Relaxed structures: P63/mmc NbSe2(0001) on C2/m TaAs2(10-1)

6 cells of NbSe2(0001) on 2 of TaAs2(10-1), with [11-20] along [010]; the film is strained by −1.7% and −3.4% in the plane and +1.7% along its normal. The learned potential PET-MAD placed the film on the substrate, for up to three pairs of terminations. DFT then relaxed up to 6 Å on each side of the interface, with the rest of the substrate held and the rest of the film rigid, and the same atoms of each slab alone.

The interface (32 As, 12 Nb, 24 Se and 16 Ta atoms), relaxed in r2SCAN+rVV10:
84
Lattice="3.4061 0 0 0 17.3987 0 0 0 40.32" pbc="T T F"
As 3.405 8.261 7.395
As 3.405 16.96 7.395
As 3.402 3.187 7.866
As 3.402 11.886 7.866
Ta 1.696 1.33 8.567
Ta 1.696 10.029 8.567
Ta 1.7 7.108 9.111
Ta 1.7 15.807 9.111
As 0.001 5.057 9.433
As 0.001 13.756 9.433
As 3.402 0.095 10.298
As 3.402 8.794 10.298
As 1.702 2.545 10.926
As 1.702 11.244 10.926
As 1.7 6.249 11.594
As 1.7 14.949 11.594
Ta 3.404 4.282 12.085
Ta 3.404 12.982 12.085
Ta 0 1.329 12.671
Ta 0 10.028 12.671
As 1.703 8.058 13.204
As 1.703 16.757 13.204
As 1.703 3.064 13.849
As 1.703 11.764 13.849
As 0 5.495 14.56
As 0 14.194 14.56
As 0 0.502 15.205
As 0 9.201 15.205
Ta 1.703 7.231 15.738
Ta 1.703 15.93 15.738
Ta 1.696 4.281 16.322
Ta 1.696 12.979 16.316
As 3.398 2.319 16.789
As 3.394 11.021 16.787
As 3.394 6.049 17.484
As 3.4 14.742 17.47
As 1.691 17.161 18.128
As 1.671 8.463 18.163
As 1.687 3.518 18.939
As 1.68 12.243 18.946
Ta 3.399 1.492 19.267
Ta 3.36 10.215 19.266
Ta 3.348 7.232 19.922
Ta 3.396 15.95 19.858
As 1.636 5.366 20.515
As 1.691 14.096 20.533
As 1.651 9.081 20.943
As 1.661 0.361 20.96
Se 1.036 3.784 23.349
Se 2.786 6.73 23.307
Se 2.683 12.559 23.356
Se 1.019 9.633 23.5
Se 0.935 15.451 23.454
Se 2.724 0.937 23.585
Nb 2.746 4.797 25.011
Nb 1.063 7.613 25.053
Nb 2.709 10.701 25.112
Nb 0.974 13.462 25.089
Nb 1.021 1.994 25.199
Nb 2.655 16.338 25.18
Se 1.014 9.604 26.74
Se 2.708 0.933 26.85
Se 1.034 3.929 26.795
Se 2.759 6.732 26.753
Se 2.682 12.553 26.826
Se 0.956 15.399 26.85
Se 0.989 0.041 29.843
Se 2.692 2.941 29.843
Se 0.989 5.841 29.843
Se 2.692 8.741 29.843
Se 0.989 11.64 29.843
Se 2.692 14.54 29.843
Nb 0.989 1.983 31.524
Nb 2.692 4.883 31.524
Nb 0.989 7.783 31.524
Nb 2.692 10.682 31.524
Nb 0.989 13.582 31.524
Nb 2.692 16.482 31.524
Se 0.989 0.044 33.227
Se 2.692 2.944 33.227
Se 0.989 5.843 33.227
Se 2.692 8.743 33.227
Se 0.989 11.643 33.227
Se 2.692 14.543 33.227

The strained slab of P63/mmc NbSe2(0001) alone (12 Nb and 24 Se atoms), relaxed in r2SCAN+rVV10:
36
Lattice="3.4061 0 0 0 17.3987 0 0 0 23.04" pbc="T T F"
Se 2.598 0.956 6.661
Se 0.896 3.857 6.663
Se 2.6 6.755 6.663
Se 0.897 9.655 6.661
Se 2.599 12.556 6.662
Se 0.895 15.455 6.663
Nb 0.898 1.915 8.364
Nb 2.601 4.816 8.367
Nb 0.898 7.715 8.365
Nb 2.602 10.615 8.364
Nb 0.898 13.515 8.366
Nb 2.602 16.414 8.366
Se 2.6 0.96 10.045
Se 0.898 3.858 10.046
Se 2.601 6.76 10.046
Se 0.898 9.659 10.044
Se 2.601 12.558 10.046
Se 0.898 15.458 10.046
Se 0.901 0.038 12.995
Se 2.604 2.938 12.995
Se 0.901 5.838 12.995
Se 2.604 8.738 12.995
Se 0.901 11.638 12.995
Se 2.604 14.537 12.995
Nb 0.901 1.98 14.676
Nb 2.604 4.88 14.676
Nb 0.901 7.78 14.676
Nb 2.604 10.68 14.676
Nb 0.901 13.58 14.676
Nb 2.604 16.479 14.676
Se 0.9 0.041 16.379
Se 2.603 2.941 16.379
Se 0.9 5.841 16.379
Se 2.603 8.741 16.379
Se 0.9 11.64 16.379
Se 2.603 14.54 16.379
